Relaxed structures: Cmcm ScSi(111) on Fm-3m TiN(100)

4 cells of ScSi(111) on 12 of TiN(100), with [3-1-2] along [010]; the film is strained by −0.7% and −2.4% in the plane and +0.4% along its normal. The learned potential PET-MAD placed the film on the substrate, for up to three pairs of terminations. DFT then relaxed up to 6 Å on each side of the interface, with the rest of the substrate held and the rest of the film rigid, and the same atoms of each slab alone.

The interface (72 N, 40 Sc, 40 Si and 72 Ti atoms), relaxed in r2SCAN+rVV10:
224
Lattice="-5.9858 5.9858 0 -8.9787 -8.9787 0 0 0 38.4" pbc="T T F"
N -8.977 -5.986 7.082
N -11.97 -2.993 7.082
N -8.977 -2.993 7.082
N -5.984 -2.993 7.082
N -11.97 0 7.082
N -8.977 0 7.082
N -5.984 0 7.082
N -2.992 0 7.082
N -8.977 2.992 7.082
N -5.984 2.992 7.082
N -2.991 2.993 7.082
N -5.984 5.985 7.082
Ti -10.475 -4.492 7.264
Ti -7.482 -4.492 7.264
Ti -13.468 -1.499 7.264
Ti -10.475 -1.499 7.264
Ti -7.482 -1.499 7.264
Ti -4.489 -1.499 7.264
Ti -10.475 1.494 7.264
Ti -7.482 1.494 7.264
Ti -4.489 1.494 7.264
Ti -1.496 1.494 7.264
Ti -7.482 4.487 7.264
Ti -4.489 4.487 7.264
N -10.475 -4.491 9.245
N -7.482 -4.491 9.245
N -13.468 -1.498 9.245
N -10.475 -1.498 9.245
N -7.482 -1.498 9.245
N -4.49 -1.498 9.245
N -10.475 1.495 9.245
N -7.482 1.495 9.245
N -4.49 1.495 9.245
N -1.497 1.495 9.245
N -7.483 4.488 9.245
N -4.49 4.488 9.245
Ti -8.981 -5.988 9.265
Ti -5.988 -5.988 9.265
Ti -11.974 -2.995 9.265
Ti -8.981 -2.995 9.265
Ti -5.988 -2.995 9.265
Ti -2.995 -2.995 9.265
Ti -8.981 -0.002 9.265
Ti -5.988 -0.002 9.265
Ti -2.995 -0.002 9.265
Ti -0.002 -0.002 9.265
Ti -5.988 2.991 9.265
Ti -2.995 2.991 9.265
Ti -7.485 -7.482 11.345
Ti -10.478 -4.49 11.345
Ti -7.485 -4.49 11.345
Ti -4.492 -4.49 11.345
Ti -10.478 -1.497 11.345
Ti -7.485 -1.497 11.345
Ti -4.492 -1.497 11.345
Ti -1.499 -1.497 11.345
Ti -7.485 1.496 11.345
Ti -4.492 1.496 11.345
Ti -1.499 1.496 11.345
Ti -4.492 4.489 11.345
N -8.979 -5.987 11.374
N -5.986 -5.987 11.374
N -11.972 -2.994 11.374
N -8.979 -2.994 11.374
N -5.986 -2.994 11.374
N -2.993 -2.994 11.374
N -8.979 -0.001 11.374
N -5.986 -0.001 11.374
N -2.993 -0.001 11.374
N 0 -0.001 11.374
N -5.986 2.992 11.374
N -2.993 2.992 11.374
N -7.486 -7.483 13.443
N -4.486 1.498 13.441
N -4.49 4.488 13.446
Ti -11.969 -5.974 13.495
Ti -8.982 -5.992 13.507
Ti -5.984 -5.98 13.493
N -10.474 -4.492 13.456
N -7.486 -4.491 13.464
N -4.488 -4.487 13.459
Ti -11.976 -2.994 13.49
Ti -8.983 -2.997 13.509
Ti -5.994 -2.987 13.505
Ti -3.002 -2.996 13.484
N -10.476 -1.498 13.455
N -7.484 -1.496 13.467
N -4.491 -1.499 13.465
N -1.505 -1.504 13.464
Ti -8.975 -0.007 13.511
Ti -5.99 -0.004 13.502
Ti -2.987 -0.008 13.497
N -7.488 1.497 13.469
N -1.497 1.495 13.467
Ti -5.993 2.999 13.492
Ti -5.993 5.973 13.487
Ti -7.505 -7.461 15.54
Ti -4.481 1.509 15.542
N -11.965 -5.984 15.6
N -8.984 -5.985 15.639
N -5.99 -5.989 15.596
Ti -10.456 -4.499 15.577
Ti -7.476 -4.487 15.609
N -11.974 -2.995 15.574
N -8.979 -2.996 15.636
N -5.985 -2.994 15.591
N -3.003 -3.003 15.636
Ti -10.46 -1.486 15.58
Ti -7.495 -1.493 15.577
Ti -4.472 -1.505 15.596
N -8.984 0.006 15.621
N -5.983 0.007 15.58
N -2.995 0.001 15.593
N -0.007 -0.003 15.608
Ti -10.491 1.477 15.58
Ti -7.496 1.506 15.621
Ti -1.502 1.486 15.621
N -5.99 2.986 15.598
Ti -7.486 4.48 15.586
Ti -4.508 4.472 15.552
Ti -12.027 -2.974 17.527
Ti -5.962 -2.93 17.61
N -13.483 -1.517 17.613
Ti -3.035 0.004 17.625
Ti -5.917 0.05 17.591
N -4.472 1.515 17.633
Ti -5.934 2.99 17.64
N -7.485 4.466 17.625
Ti -11.973 -5.952 17.713
Ti -8.955 -6.028 17.675
N -10.473 -4.457 17.727
N -4.527 -4.503 17.725
Ti -14.905 -3.002 17.669
Ti -9.023 -3.046 17.694
N -10.47 -1.525 17.727
N -7.481 -1.486 17.719
Ti -11.961 -0.038 17.681
Ti -8.98 -0.008 17.674
N -4.512 4.501 17.713
N -7.462 -4.464 17.778
Ti -3.066 -3.058 17.76
N -4.493 -1.459 17.8
N -1.495 1.441 17.794
N -7.456 1.488 17.785
Si -7.647 4.288 19.548
Si -7.235 -1.279 19.637
Sc -7.115 1.473 20.018
Sc -1.643 0.947 20.074
Sc -6.285 -3.981 20.227
Sc -4.463 -1.089 20.249
Si -12.373 -0.587 20.222
Si -11.691 -5.687 20.26
Sc -11.337 -3.093 20.379
Sc -5.201 4.241 20.676
Si -3.574 -3.542 20.811
Si -14.02 -2.082 20.799
Sc -9.744 -0.267 20.818
Si -4.341 1.637 20.765
Si -8.733 -2.806 20.858
Sc -8.987 -5.521 20.962
Si -3.007 0.621 22.541
Si -8.22 1.408 22.565
Si -7.452 -3.831 22.665
Si -12.733 -3.109 22.669
Sc -2.061 -1.909 22.7
Sc -7.274 -1.157 22.742
Sc -6.517 -6.401 22.864
Sc -11.781 -5.67 22.864
Sc -9.337 -8.015 23.332
Sc -4.831 -3.526 23.33
Sc -5.599 1.696 23.332
Sc -10.074 -2.772 23.363
Si -4.646 -0.843 23.439
Si -9.88 -0.071 23.533
Si -5.429 4.388 23.488
Si -9.153 -5.316 23.575
Si -7.821 -6.366 25.225
Si -3.332 -1.877 25.225
Si -8.569 -1.128 25.225
Si -4.08 3.361 25.225
Sc -7.597 -3.669 25.382
Sc -12.834 -2.921 25.382
Sc -3.107 0.82 25.382
Sc -8.345 1.569 25.382
Sc -10.457 -5.276 25.969
Sc -5.968 -0.786 25.969
Sc -11.205 -0.038 25.969
Sc -6.716 4.451 25.969
Si -9.485 -7.817 26.126
Si -4.996 -3.328 26.126
Si -10.234 -2.579 26.126
Si -5.744 1.91 26.126
Si -8.891 -3.607 27.814
Si -14.129 -2.859 27.814
Si -4.402 0.882 27.814
Si -9.64 1.63 27.814
Sc -7.953 -6.149 27.986
Sc -3.463 -1.66 27.986
Sc -8.701 -0.912 27.986
Sc -4.212 3.577 27.986
Sc -6.291 -3.28 28.57
Sc -11.529 -2.532 28.57
Sc -1.802 1.21 28.57
Sc -7.039 1.958 28.57
Si -10.552 -5.078 28.698
Si -6.063 -0.589 28.698
Si -11.3 0.159 28.698
Si -6.811 4.649 28.698
Si -9.293 -6.105 30.524
Sc -9.015 -3.386 30.543
Sc -14.252 -2.638 30.543
Si -4.803 -1.615 30.524
Si -10.041 -0.867 30.524
Sc -4.525 1.103 30.543
Sc -9.763 1.851 30.543
Si -5.551 3.622 30.524
Sc -6.59 -5.815 31.08
Sc -11.828 -5.067 31.08
Sc -2.101 -1.325 31.08
Sc -7.338 -0.577 31.08
Si -6.373 -3.168 31.398
Si -11.61 -2.42 31.398
Si -1.883 1.321 31.398
Si -7.121 2.069 31.398

The strained slab of Cmcm ScSi(111) alone (40 Sc and 40 Si atoms), relaxed in r2SCAN+rVV10:
80
Lattice="-5.9858 5.9858 0 -8.9787 -8.9787 0 0 0 25.6" pbc="T T F"
Si -11.702 -5.78 7.053
Si -7.213 -1.291 7.053
Si -12.45 -0.543 7.053
Si -7.961 3.946 7.053
Sc -6.236 -3.871 7.371
Sc -11.474 -3.123 7.371
Sc -1.747 0.618 7.371
Sc -6.985 1.367 7.371
Sc -9.04 -5.558 7.919
Si -8.764 -2.848 7.912
Si -14.002 -2.1 7.912
Sc -4.55 -1.069 7.919
Sc -9.788 -0.32 7.919
Si -4.275 1.641 7.912
Si -9.513 2.389 7.912
Sc -5.299 4.169 7.919
Si -7.487 -3.869 9.766
Si -12.725 -3.121 9.766
Si -2.998 0.62 9.766
Si -8.236 1.368 9.766
Sc -6.537 -6.422 9.878
Sc -11.775 -5.674 9.878
Sc -2.048 -1.933 9.878
Sc -7.285 -1.185 9.878
Sc -9.336 -8.03 10.469
Sc -4.847 -3.54 10.469
Sc -10.085 -2.792 10.469
Sc -5.595 1.697 10.469
Si -9.163 -5.339 10.64
Si -4.674 -0.849 10.64
Si -9.911 -0.101 10.64
Si -5.422 4.388 10.64
Si -7.828 -6.382 12.349
Si -3.339 -1.892 12.349
Si -8.576 -1.144 12.349
Si -4.087 3.345 12.349
Sc -7.604 -3.685 12.507
Sc -12.841 -2.937 12.507
Sc -3.114 0.805 12.507
Sc -8.352 1.553 12.507
Sc -10.464 -5.292 13.093
Sc -5.974 -0.802 13.093
Sc -11.212 -0.054 13.093
Sc -6.723 4.435 13.093
Si -9.492 -7.833 13.251
Si -5.003 -3.343 13.251
Si -10.241 -2.595 13.251
Si -5.751 1.894 13.251
Si -8.898 -3.623 14.938
Si -14.136 -2.875 14.938
Si -4.409 0.866 14.938
Si -9.647 1.614 14.938
Sc -7.96 -6.165 15.11
Sc -3.47 -1.676 15.11
Sc -8.708 -0.928 15.11
Sc -4.219 3.562 15.11
Sc -6.298 -3.296 15.695
Sc -11.536 -2.547 15.695
Sc -1.809 1.194 15.695
Sc -7.046 1.942 15.695
Si -10.559 -5.094 15.823
Si -6.07 -0.605 15.823
Si -11.308 0.144 15.823
Si -6.818 4.633 15.823
Si -9.3 -6.121 17.648
Si -4.81 -1.631 17.648
Si -10.048 -0.883 17.648
Si -5.559 3.606 17.648
Sc -9.022 -3.402 17.667
Sc -14.259 -2.654 17.667
Sc -4.532 1.087 17.667
Sc -9.77 1.836 17.667
Sc -6.597 -5.831 18.204
Sc -11.835 -5.082 18.204
Sc -2.108 -1.341 18.204
Sc -7.345 -0.593 18.204
Si -6.38 -3.184 18.522
Si -11.617 -2.436 18.522
Si -1.89 1.305 18.522
Si -7.128 2.053 18.522
